Relaxed surfaces of Sc4MoCr5O24 (P1)

Miller indices refer to the conventional cell with roughly a = 10.3 Å, b = 5.2 Å, c = 9.6 Å, alpha = 80.3°, beta = 80.3°, gamma = 111.8°. A slab's termination, or an adsorbate's site, needn't be the most stable one. Unless it was free, the lattice is the bulk crystal's, which may come from another functional.

A (001) slab (10 Cr, 2 Mo, 48 O and 8 Sc atoms), relaxed in r2SCAN+rVV10 with the first 40 atoms held:
68
Lattice="5.1661 0 0 -1.3284 9.5866 0 0 0 33.0325" pbc="T T F"
O 4.186 1.194 11.908
O 2.542 3.516 11.907
Cr 0.974 4.161 11.907
O 0.949 5.852 11.907
O -0.587 8.218 11.907
Mo 2.919 8.958 11.908
O 0.18 3.63 13.199
O 2.051 8.36 13.277
O 1.879 1.274 13.711
Sc 3.532 2.437 13.653
O 3.775 6.041 13.736
Sc 0.302 7.149 13.678
O 4.611 1.271 14.858
O 2.888 3.802 14.94
O 1.355 6.025 14.935
O -0.394 8.607 14.853
Cr 0.996 0.678 14.991
Cr 2.917 5.463 15.04
O 1.651 1.108 16.344
O 3.586 5.931 16.374
O 0.062 3.532 16.658
O 1.926 8.3 16.67
Cr 4.546 3.065 17.987
Cr 1.283 7.867 18.028
O 4.51 1.404 18.082
O 2.986 3.633 18.087
O 1.229 6.209 18.169
O -0.27 8.454 18.168
O 0.234 3.639 19.296
Sc 1.926 4.752 19.343
O 2.17 8.466 19.304
Sc 5.152 0.039 19.371
O 3.673 5.963 19.748
O 1.802 1.232 19.823
O 4.164 1.118 21.116
Cr 2.596 1.763 21.115
O 2.571 3.454 21.115
O 1.035 5.82 21.115
Mo -0.625 6.561 21.116
O -0.686 8.383 21.116
O 1.606 1.081 7.431
O 3.57 5.916 7.408
Cr 2.918 5.462 8.747
Cr 0.984 0.673 8.8
O 2.903 3.799 8.856
O 1.361 6.04 8.865
O 4.605 1.278 8.951
O -0.391 8.602 8.958
O 3.784 6.042 10.048
O 1.885 1.282 10.064
Sc 0.304 7.147 10.134
Sc 3.529 2.44 10.158
O 2.053 8.361 10.538
O 0.182 3.632 10.613
O 1.804 1.234 22.409
O 3.675 5.963 22.487
Sc 5.153 0.042 22.866
Sc 1.926 4.748 22.888
O 0.24 3.644 22.975
O 2.18 8.471 22.957
O 1.231 6.205 24.062
O -0.265 8.469 24.075
O 4.524 1.401 24.168
O 2.982 3.642 24.158
Cr 1.28 7.862 24.223
Cr 4.539 3.064 24.276
O 0.025 3.518 25.616
O 1.905 8.267 25.591

A (001) slab (15 Cr, 3 Mo, 72 O and 12 Sc atoms), relaxed in r2SCAN+rVV10 with the first 38 atoms held:
102
Lattice="5.1661 0 0 -1.3284 9.5866 0 0 0 42.2409" pbc="T T F"
O 1.651 1.108 16.344
O 3.586 5.931 16.374
O 0.062 3.532 16.658
O 1.926 8.3 16.67
Cr 4.546 3.065 17.987
Cr 1.283 7.867 18.028
O 4.51 1.404 18.082
O 2.986 3.633 18.087
O 1.229 6.209 18.169
O -0.27 8.454 18.168
O 0.234 3.639 19.296
Sc 1.926 4.752 19.343
O 2.17 8.466 19.304
Sc 5.152 0.039 19.371
O 3.673 5.963 19.748
O 1.802 1.232 19.823
O 4.164 1.118 21.116
Cr 2.596 1.763 21.115
O 2.571 3.454 21.115
O 1.035 5.82 21.115
Mo -0.625 6.561 21.116
O -0.686 8.383 21.116
O 1.802 1.233 22.407
O 3.674 5.963 22.485
Sc 5.155 0.039 22.862
O 0.231 3.643 22.944
Sc 1.925 4.751 22.886
O 2.173 8.463 22.919
O 4.51 1.404 24.149
O 2.977 3.627 24.143
O 1.228 6.21 24.061
O -0.262 8.46 24.066
Cr 4.539 3.065 24.248
Cr 1.289 7.867 24.199
O 0.043 3.533 25.583
O 1.945 8.297 25.552
O 1.684 1.134 25.867
O 3.548 5.902 25.879
O 1.61 1.077 7.427
O 3.572 5.92 7.405
Cr 2.919 5.463 8.744
Cr 0.986 0.674 8.796
O 2.906 3.8 8.85
O 4.608 1.282 8.945
O 1.362 6.04 8.862
O -0.391 8.603 8.96
O 3.785 6.042 10.045
O 1.887 1.284 10.061
Sc 0.305 7.146 10.132
Sc 3.531 2.442 10.154
O 2.054 8.362 10.533
O 0.184 3.633 10.61
O 4.187 1.194 11.903
O 2.544 3.518 11.903
Cr 0.977 4.163 11.904
O 0.95 5.853 11.906
O -0.587 8.217 11.906
Mo 2.92 8.959 11.904
O 0.182 3.63 13.195
O 2.051 8.361 13.272
Sc 3.534 2.437 13.65
O 1.881 1.275 13.71
O 3.776 6.042 13.735
Sc 0.304 7.151 13.677
O 4.612 1.272 14.855
O 2.89 3.802 14.938
O 1.356 6.025 14.933
O -0.393 8.608 14.852
Cr 0.997 0.679 14.99
Cr 2.918 5.463 15.039
Cr 1.004 0.668 27.196
Cr 2.906 5.47 27.237
O 4.609 1.235 27.297
O -0.36 8.594 27.293
O 2.852 3.812 27.377
O 1.354 6.057 27.378
O 1.858 1.242 28.504
O 3.794 6.069 28.513
Sc 3.55 2.356 28.553
Sc 0.282 7.228 28.583
O 0.129 3.566 28.96
O 2.097 8.42 29.035
O 4.196 1.057 30.325
O 2.659 3.422 30.325
Mo 0.999 4.164 30.328
O 0.936 5.985 30.329
O -0.707 8.307 30.328
Cr 2.892 8.953 30.326
O 2.099 8.424 31.62
O 0.134 3.567 31.698
Sc 3.55 2.35 32.098
Sc 0.281 7.232 32.078
O 1.864 1.246 32.186
O 3.803 6.075 32.171
O 2.854 3.808 33.271
O 1.358 6.072 33.286
O 4.606 1.245 33.369
Cr 2.902 5.464 33.435
O -0.344 8.592 33.382
Cr 0.998 0.668 33.488
O 1.65 1.125 34.827
O 3.526 5.868 34.804
